Relaxed surfaces of TaCa2Si6N11 (P4bm)

Miller indices refer to the conventional cell with roughly a = 9.8 Å, c = 4.8 Å. A slab's termination, or an adsorbate's site, needn't be the most stable one. Unless it was free, the lattice is the bulk crystal's, which may come from another functional.

A (111) slab (12 Ca, 66 N, 36 Si and 6 Ta atoms), relaxed in r2SCAN with the first 42 atoms held:
120
Lattice="10.8718 0 0 2.1235 10.6624 0 0 0 26.8468" pbc="T T F"
N 6.445 7.901 11.452
N 4.633 10.109 11.452
N 6.001 3.05 12.04
Ca 7.115 10.298 11.992
N 10.661 10.621 12.04
Si 10.13 0.573 12.279
Si 6.915 4.492 12.279
Si 1.089 5.354 12.507
N 1.188 3.588 12.571
N 10.248 5.796 12.571
Si 5.756 7.286 12.89
Si 3.896 9.553 12.89
N 5.808 5.589 13.028
N 2.241 9.936 13.028
N 3.751 1.812 13.166
N 4.163 7.876 13.183
N 9.007 8.656 13.166
Ca 3.72 4.349 13.39
Ca 11.489 8.13 13.39
Si 5.464 2.156 13.45
Si 9.68 10.268 13.45
N 10.182 1.614 13.627
N 7.946 4.34 13.627
N 6.395 0.787 13.663
N 2.021 6.118 13.663
Si 11.289 2.906 13.934
Si 9.429 5.173 13.934
Si 3.182 7.071 14.393
N 6.615 7.607 14.354
N 4.379 10.333 14.354
Si 2.931 1.223 14.545
Si 8.27 7.967 14.545
Ca 8.094 2.181 14.788
N 5.563 3.298 14.799
N 10.375 4.053 14.84
N 10.819 10.142 14.799
Ta 0.271 0.222 14.942
Ta 6.768 5.553 14.942
N 1.448 2.011 14.954
N 8.753 6.359 14.954
N 4.321 6.158 15.395
N 2.509 8.366 15.395
N 2.671 0.862 8.047
Ca 7.375 1.592 8.024
N 7.864 7.779 8.049
N 5.691 0.206 8.067
N 10.787 1.441 8.095
N 7.899 4.963 8.093
Si 1.457 1.899 8.38
Si 8.646 6.386 8.379
Ca 5.699 5.852 8.567
Ca 2.477 9.773 8.562
N 3.372 5.34 8.709
N 1.522 7.591 8.708
Si 4.155 0.524 8.807
Si 7.825 9.3 8.809
Si 2.99 6.912 9.038
N 6.044 3.518 9.317
N 11.13 10.569 9.319
N 6.267 9.601 9.436
Si 9.825 1.408 9.533
Si 7.677 4.028 9.532
N 4.195 7.903 9.496
N 1.701 3.062 9.607
N 9.834 6.4 9.608
N 8.763 2.728 9.66
Si 2.583 4.526 9.942
Si 11.444 6.978 9.943
N 4.182 1.511 10.304
N 8.798 9.132 10.305
Si 5.264 8.777 10.449
Si 5.049 3.012 10.568
Si 10.438 9.69 10.568
Ca 10.33 4.014 10.727
N 1.436 5.636 10.766
N 10.952 1.291 10.945
N 7.779 5.159 10.941
N 3.596 3.828 11.117
N 10.958 8.108 11.119
Ta 2.404 1.932 11.204
Ta 8.862 7.302 11.205
N 3.898 1.279 16.014
Ca 5.082 8.575 15.967
N 8.46 8.938 15.979
Si 10.05 9.512 16.136
Si 4.779 2.798 16.239
Si 9.783 3.648 16.429
N 8.096 4.092 16.492
N 9.983 1.889 16.592
N 3.419 3.814 16.761
Si 3.652 5.536 16.805
Si 1.744 7.799 16.809
N 10.925 8.143 16.841
N 2.031 6.136 17.042
N 6.787 7.225 17.28
N 3.873 10.62 17.346
Ca 1.391 2.378 17.401
Si 3.46 0.474 17.539
Ca 9.064 6.231 17.535
N 10.171 10.629 17.463
N 10.69 4.45 17.626
Si 7.674 8.692 17.567
N 5.736 2.966 17.666
N 6.639 9.928 17.93
Si 9.133 1.291 17.985
Si 7.336 3.602 18.026
Si 1.244 5.08 18.086
N 4.58 5.667 18.242
Si 6.184 6.044 18.296
N 2.087 8.519 18.347
Si 2.649 10.08 18.331
Ta 10.837 9.155 18.587
N 3.503 1.748 18.69
N 9.031 8.545 18.725
Ca 6.141 0.914 18.782
N 8.101 2.303 18.783
Ta 3.884 3.608 18.761
N 10.116 0.266 18.987
N 7.284 5.036 18.959
N 2.155 4.293 19.203

A (100) slab (8 Ca, 44 N, 24 Si and 4 Ta atoms), relaxed in r2SCAN:
80
Lattice="4.8048 0 0 0 9.7524 0 0 0 33.8888" pbc="T T F"
N 3.237 3.586 8.007
Si 2.393 9.11 8.111
N 3.231 0.763 8.153
Ca 0.438 6.882 8.19
N 0.758 9.212 8.172
N 2.975 7.596 8.521
Si 2.557 2.255 8.786
Si 4.687 3.634 8.751
N 0.837 2.231 8.985
Ta 4.726 0.445 9.579
N 0.484 4.887 9.623
Si 2.657 7.622 10.26
N 3.254 2.02 10.376
N 0.987 7.485 10.507
N 3.312 9.146 10.848
Si 0.306 5.985 10.888
N 3.416 6.325 11.126
Si 2.654 0.853 11.512
Ca 0.307 3.199 11.508
N 0.932 0.777 11.673
N 0.942 5.487 12.451
Si 2.65 5.611 12.509
Ca 0.037 8.064 12.642
N 3.359 4.113 12.944
N 3.392 1.348 13.019
Si 0.306 1.111 13.314
N 0.968 2.668 13.805
Si 2.677 2.747 13.771
N 3.37 6.513 13.778
N 0.55 9.656 14.441
Ta 4.534 4.839 14.538
N 3.375 3.118 15.278
N 0.941 6.901 15.267
Si 2.647 6.867 15.267
Si 0.297 8.504 15.636
N 3.382 8.284 15.906
N 3.35 5.538 16.128
Ca 0.253 1.652 16.226
Si 2.657 4.037 16.556
N 0.95 4.081 16.662
N 0.95 8.957 17.227
Si 2.657 8.913 17.333
Ca 0.253 6.529 17.662
N 3.35 0.662 17.761
N 3.382 3.408 17.982
Si 0.297 3.628 18.253
N 0.941 2.025 18.621
Si 2.647 1.991 18.622
N 3.375 7.994 18.611
N 0.55 4.78 19.448
Ta 4.534 9.715 19.351
N 3.37 1.636 20.111
N 0.968 7.545 20.083
Si 2.677 7.623 20.117
Si 0.306 5.987 20.575
N 3.392 6.225 20.87
N 3.359 8.989 20.944
Ca 0.037 3.187 21.246
N 0.942 0.611 21.438
Si 2.65 0.734 21.38
N 0.932 5.654 22.215
Si 2.654 5.729 22.376
Ca 0.307 8.075 22.381
N 3.416 1.449 22.763
Si 0.306 1.108 23.001
N 3.312 4.27 23.041
N 0.987 2.609 23.382
N 3.254 6.896 23.513
Si 2.657 2.745 23.629
N 0.484 0.011 24.266
Ta 4.726 5.321 24.31
N 0.837 7.107 24.904
Si 2.557 7.131 25.103
Si 4.687 8.51 25.138
N 2.975 2.72 25.368
Ca 0.438 2.006 25.698
N 0.758 4.336 25.717
N 3.231 5.639 25.736
Si 2.393 4.234 25.778
N 3.237 8.462 25.882

A (111) slab (12 Ca, 66 N, 36 Si and 6 Ta atoms), relaxed in r2SCAN with the first 40 atoms held:
120
Lattice="10.8718 0 0 2.1235 10.6624 0 0 0 26.4062" pbc="T T F"
N 6.445 7.901 11.452
N 4.633 10.109 11.452
N 6.001 3.05 12.04
Ca 7.115 10.298 11.992
N 10.661 10.621 12.04
Si 10.13 0.573 12.279
Si 6.915 4.492 12.279
Si 1.089 5.354 12.507
N 1.188 3.588 12.571
N 10.248 5.796 12.571
Si 5.756 7.286 12.89
Si 3.896 9.553 12.89
N 5.808 5.589 13.028
N 2.241 9.936 13.028
N 3.751 1.812 13.166
N 4.163 7.876 13.183
N 9.007 8.656 13.166
Ca 3.72 4.349 13.39
Ca 11.489 8.13 13.39
Si 5.464 2.156 13.45
Si 9.68 10.268 13.45
N 10.182 1.614 13.627
N 7.946 4.34 13.627
N 6.395 0.787 13.663
N 2.021 6.118 13.663
Si 11.289 2.906 13.934
Si 9.429 5.173 13.934
Si 3.182 7.071 14.393
N 6.615 7.607 14.354
N 4.379 10.333 14.354
Si 2.931 1.223 14.545
Si 8.27 7.967 14.545
Ca 8.094 2.181 14.788
N 5.563 3.298 14.799
N 10.375 4.053 14.84
N 10.819 10.142 14.799
Ta 0.271 0.222 14.942
Ta 6.768 5.553 14.942
N 1.448 2.011 14.954
N 8.753 6.359 14.954
Ca 7.541 1.727 7.837
N 5.404 0.816 7.858
N 8.354 10.471 7.858
N 10.622 1.552 8.092
N 7.971 4.783 8.092
N 2.425 0.787 8.164
N 7.743 7.555 8.164
Si 1.295 1.946 8.44
Si 8.659 6.222 8.44
Ca 5.735 5.849 8.565
Ca 2.482 9.813 8.565
N 3.399 5.374 8.737
N 1.56 7.615 8.737
Si 3.934 0.604 8.878
Si 7.858 9.072 8.878
Si 3.045 6.958 9.029
N 5.991 3.581 9.353
N 4.27 7.964 9.406
N 6.352 9.671 9.382
N 11.18 10.508 9.353
Si 9.759 1.383 9.591
N 1.657 3.118 9.607
Si 7.637 3.969 9.591
N 9.879 6.347 9.607
N 8.655 2.641 9.796
Si 2.577 4.56 9.949
Si 11.473 6.968 9.949
N 4.123 1.55 10.321
N 8.824 9.072 10.321
Si 5.306 8.814 10.423
Si 5.011 3.037 10.591
Si 10.455 9.653 10.591
Ca 10.312 4.001 10.721
N 1.441 5.642 10.78
N 10.956 1.314 10.943
N 7.803 5.157 10.943
N 3.56 3.843 11.134
N 10.962 8.072 11.134
Ta 2.329 1.99 11.257
Ta 8.904 7.227 11.257
N 4.373 6.21 15.398
N 2.57 8.407 15.398
N 3.871 1.26 16.033
Ca 5.086 8.633 15.988
N 8.489 8.881 16.033
Si 4.803 2.703 16.162
Si 10.086 9.514 16.162
Si 9.865 3.634 16.485
N 10.043 1.87 16.607
N 8.17 4.153 16.607
N 3.645 3.85 16.813
Si 3.605 5.58 16.787
Si 1.802 7.776 16.787
N 10.985 8.154 16.813
N 1.986 6.09 16.936
Ca 1.573 2.557 17.33
Ca 9.312 6.375 17.33
N 1.86 0.07 17.516
N 5.902 2.65 17.486
N 6.929 7.142 17.516
N 10.25 10.602 17.486
N 10.809 4.408 17.649
Si 3.536 0.552 17.67
Si 7.73 8.691 17.67
Si 9.213 1.243 18.003
Si 7.393 3.461 18.003
N 6.705 9.961 17.986
N 4.41 5.826 18.292
Si 6.057 6.02 18.35
N 2.201 8.518 18.292
Si 2.713 10.096 18.35
Si 1.123 5.381 18.364
Ta 4.553 3.64 18.611
Ta 10.957 9.086 18.611
N 3.701 1.916 18.782
N 8.207 2.274 18.838
N 9.099 8.587 18.782
Ca 6.314 0.72 18.914
N 10.143 0.199 19.04
N 6.551 4.577 19.04

A (001) slab (12 Ca, 66 N, 36 Si and 6 Ta atoms), relaxed in r2SCAN with the first 52 atoms held:
120
Lattice="9.7524 0 0 0 9.7524 0 0 0 29.4345" pbc="T T F"
Ta 0 0 11.804
Ta 4.876 4.876 11.804
Ca 3.147 1.729 12.315
Ca 8.023 3.147 12.315
Ca 1.729 6.605 12.315
Ca 6.605 8.023 12.315
Si 6.043 1.166 12.389
Si 1.166 3.71 12.389
Si 8.586 6.043 12.389
Si 3.71 8.586 12.389
N 4.876 0 12.648
N 0 4.876 12.648
N 7.632 0.736 13.038
N 0.736 2.12 13.038
N 5.613 2.756 13.038
N 2.756 4.14 13.038
N 6.996 5.613 13.038
N 4.14 6.996 13.038
N 9.016 7.632 13.038
N 2.12 9.016 13.038
Si 7.705 0.755 14.744
Si 0.755 2.047 14.744
Si 5.632 2.829 14.744
Si 2.829 4.121 14.744
Si 6.924 5.632 14.744
Si 4.121 6.924 14.744
Si 8.997 7.705 14.744
Si 2.047 8.997 14.744
N 1.641 0.742 15.45
N 9.011 1.641 15.45
N 4.135 3.235 15.45
N 6.517 4.135 15.45
N 3.235 5.618 15.45
N 5.618 6.517 15.45
N 0.742 8.111 15.45
N 8.111 9.011 15.45
N 6.29 1.414 15.475
N 1.414 3.463 15.475
N 8.339 6.29 15.475
N 3.463 8.339 15.475
Ta 0 0 16.609
Ta 4.876 4.876 16.609
Ca 3.147 1.729 17.12
Ca 8.023 3.147 17.12
Ca 1.729 6.605 17.12
Ca 6.605 8.023 17.12
Si 6.043 1.166 17.194
Si 1.166 3.71 17.194
Si 8.586 6.043 17.194
Si 3.71 8.586 17.194
N 4.876 0 17.453
N 0 4.876 17.453
N 9.734 4.835 7.04
N 4.895 9.711 7.04
Ca 7.963 3.103 7.652
Ca 6.665 7.979 7.652
Si 1.113 3.879 7.796
Si 3.763 8.755 7.796
Si 5.79 1.067 7.859
Si 8.839 5.943 7.859
N 7.335 0.537 8.249
N 5.613 2.655 8.247
N 7.293 5.414 8.249
N 9.016 7.531 8.247
N 0.441 2.437 8.274
N 2.633 4.255 8.253
N 4.435 7.313 8.274
N 2.243 9.132 8.253
Si 7.654 0.698 9.919
Si 0.709 2.078 9.903
Si 5.605 2.824 9.923
Si 2.824 4.146 9.912
Si 6.974 5.574 9.919
Si 4.167 6.954 9.903
Si 9.023 7.7 9.923
Si 2.053 9.023 9.912
N 1.603 0.768 10.623
N 8.965 1.613 10.609
N 4.129 3.268 10.648
N 6.531 4.099 10.642
N 3.273 5.644 10.623
N 5.664 6.49 10.609
N 0.747 8.144 10.648
N 8.098 8.975 10.642
N 6.252 1.391 10.683
N 1.42 3.462 10.699
N 8.377 6.268 10.683
N 3.456 8.338 10.699
N 5.609 2.778 17.829
N 2.783 4.139 17.837
N 9.019 7.655 17.829
N 2.094 9.015 17.837
N 7.631 0.721 17.855
N 0.726 2.119 17.864
N 6.997 5.597 17.855
N 4.151 6.995 17.864
Si 5.679 2.765 19.536
Si 2.789 4.066 19.545
Si 8.949 7.641 19.536
Si 2.087 8.942 19.545
Si 7.586 0.743 19.573
Si 0.747 2.149 19.583
Si 7.043 5.619 19.573
Si 4.13 7.026 19.583
N 6.149 1.304 20.219
N 1.334 3.577 20.24
N 8.479 6.18 20.219
N 3.543 8.454 20.24
N 1.668 0.75 20.282
N 8.982 1.618 20.276
N 4.122 3.169 20.276
N 6.524 4.106 20.271
N 3.208 5.626 20.282
N 5.646 6.494 20.276
N 0.754 8.045 20.276
N 8.105 8.982 20.271
Ca 4.126 0.737 20.988
Ca 0.75 5.613 20.988
Ta 9.717 0.004 21.09
Ta 4.912 4.881 21.09

A (211) slab (16 Ca, 88 N, 48 Si and 8 Ta atoms), relaxed in r2SCAN with the first 68 atoms held:
160
Lattice="10.8718 0 0 -4.247 13.0161 0 0 0 28.8462" pbc="T T F"
Si -1.034 6.075 11.813
N 3.685 6.646 11.817
Si 5.464 2.742 11.882
N 6.629 8.718 11.921
N 3.751 2.34 12.077
N 2.198 9.035 12.287
N 4.76 10.907 12.317
N -0.689 2.676 12.449
Ca 8.094 3.968 12.419
Si 4.791 5.508 12.501
N 1.448 4.048 12.642
Si 7.305 7.296 12.573
Ta 4.645 8.371 12.648
Si 10.13 1.017 12.832
Ca 7.242 10.891 12.888
N -0.084 10.597 13.033
Ca 1.596 6.457 13.094
N 6.395 2.364 13.215
Si 2.931 3.347 13.187
N 5.822 6.669 13.201
N 8.537 0.544 13.29
N -0.935 5.396 13.444
Si 1.509 10.084 13.446
Si 4.023 11.872 13.518
N -1.738 12.811 13.51
Ca 4.991 0.364 13.564
N 3.878 4.689 13.711
N 2.368 11.549 13.766
N 8.252 7.651 13.969
Si 7.556 1.677 14.2
N 0.118 1.154 14.325
Ta 0.271 3.29 14.263
Si -1.065 11.361 14.27
N 2.255 2.526 14.518
Si 1.772 0.869 14.616
Si -1.707 6.349 14.633
N 3.439 7.299 14.637
N 6.001 9.172 14.667
N -2.226 10.299 14.83
N 8.695 2.85 14.877
Si 7.714 8.93 15.042
N 1.561 9.5 15.046
Si 3.34 5.597 15.112
N 4.506 11.572 15.151
N 1.627 5.195 15.306
N 6.884 0.746 15.546
N 0.074 11.889 15.517
Ca 5.97 6.822 15.648
N 8.059 5.531 15.678
Si 2.668 8.362 15.73
Si 5.182 10.151 15.802
N -0.675 6.902 15.872
Ta 2.521 11.225 15.877
Ca 9.366 0.729 16.117
Si 8.006 3.871 16.061
N 2.04 0.436 16.262
Ca -0.527 9.312 16.324
N 4.272 5.219 16.445
Si 0.808 6.202 16.417
N 3.699 9.524 16.431
N 6.414 3.398 16.52
Si 6.146 1.711 16.748
N 0.386 2.65 16.74
N 7.813 8.25 16.673
Si -0.615 12.939 16.675
Ca 2.868 3.219 16.793
N 1.754 7.543 16.94
N 4.492 1.388 16.995
N 1.146 5.677 7.679
Si 0.953 4.039 7.837
Ca 9.892 1.253 7.918
N 2.146 2.885 7.876
N 7.692 1.621 8.243
N -0.553 3.463 8.194
N 6.307 4.311 8.543
Si 2.138 6.482 8.659
N 0.943 0.166 8.795
N 8.911 5.954 8.795
N 1.599 12.494 8.911
Si 7.314 0.218 9.012
Si 1.889 1.614 8.962
N 3.732 6.149 9.019
Si 7.022 2.879 9.18
Ca 4.167 3.844 9.175
Si -1.343 4.442 9.319
N 6.91 7.784 9.343
Ta 7.193 5.812 9.519
Ca -1.553 8.122 9.488
N 3.398 1.05 9.556
N 4.197 12.298 9.75
N 1.963 7.825 9.754
Ca 2.562 10.454 9.787
Si 4.981 0.505 9.908
N 6.42 10.729 10.044
Si -3.318 12.006 9.987
N 8.186 3.706 10.106
Si 3.617 7.317 10.248
N 5.876 1.995 10.305
Si 6.182 8.989 10.256
N 0.238 9.898 10.35
N 4.486 8.758 10.523
N 1.383 2.234 10.577
N -0.348 4.793 10.727
Si 5.257 11.769 10.912
N -1.992 11.658 10.986
Si 0.981 8.537 11.068
Si -0.366 11.13 11.331
Ta 2.621 0.774 11.37
Si 0.46 3.423 11.389
N 0.319 12.741 11.389
N 5.555 4.416 11.496
N 8.14 6.266 11.515
N -0.125 7.436 11.625
N 6.444 12.897 11.615
N 6.053 10.479 17.257
Si 5.445 4.511 17.399
Si 1.057 1.186 17.515
N 8.875 4.006 17.547
Ta -1.854 6.208 17.5
N 0.177 5.359 17.749
Si 7.069 9.194 17.848
Si -0.36 3.715 17.874
N 1.384 10.223 18.049
N 6.52 5.631 18.095
N 3.972 12.122 18.129
N -0.014 0.12 18.182
N -0.565 12.421 18.318
N 6.637 1.536 18.447
Si 1.187 8.468 18.399
Si 5.704 11.77 18.402
N -0.487 8.123 18.655
N 4.636 3.556 18.764
Ca 3.755 9.837 18.825
Ta 4.527 1.202 18.945
N 2.254 1.733 18.864
N 5.998 8.209 18.886
Si 2.827 13.005 18.913
N -2.777 9.867 18.976
Si 0.474 11.242 19.169
Si 5.918 6.523 19.402
N -0.123 3.304 19.536
Ca 7.672 3.964 19.496
N -1.824 5.933 19.565
Si 1.461 2.961 19.741
Si 3.747 4.569 19.749
Si -1.406 9.18 19.744
Ca -2.475 11.997 19.679
N 4.227 6.156 19.829
N 2.139 7.996 19.753
N 1.464 12.583 19.792
Ca 0.45 5.952 19.939
N 5.853 10.979 19.942
N -0.518 10.507 20.287
N 2.352 4.15 20.51
Si 3.548 7.592 20.463
Ta 6.382 9.254 20.545
Si 8.152 6.797 20.642
N 6.672 6.118 20.875
N -2.458 8.405 21.003
N 4.627 8.629 21.15
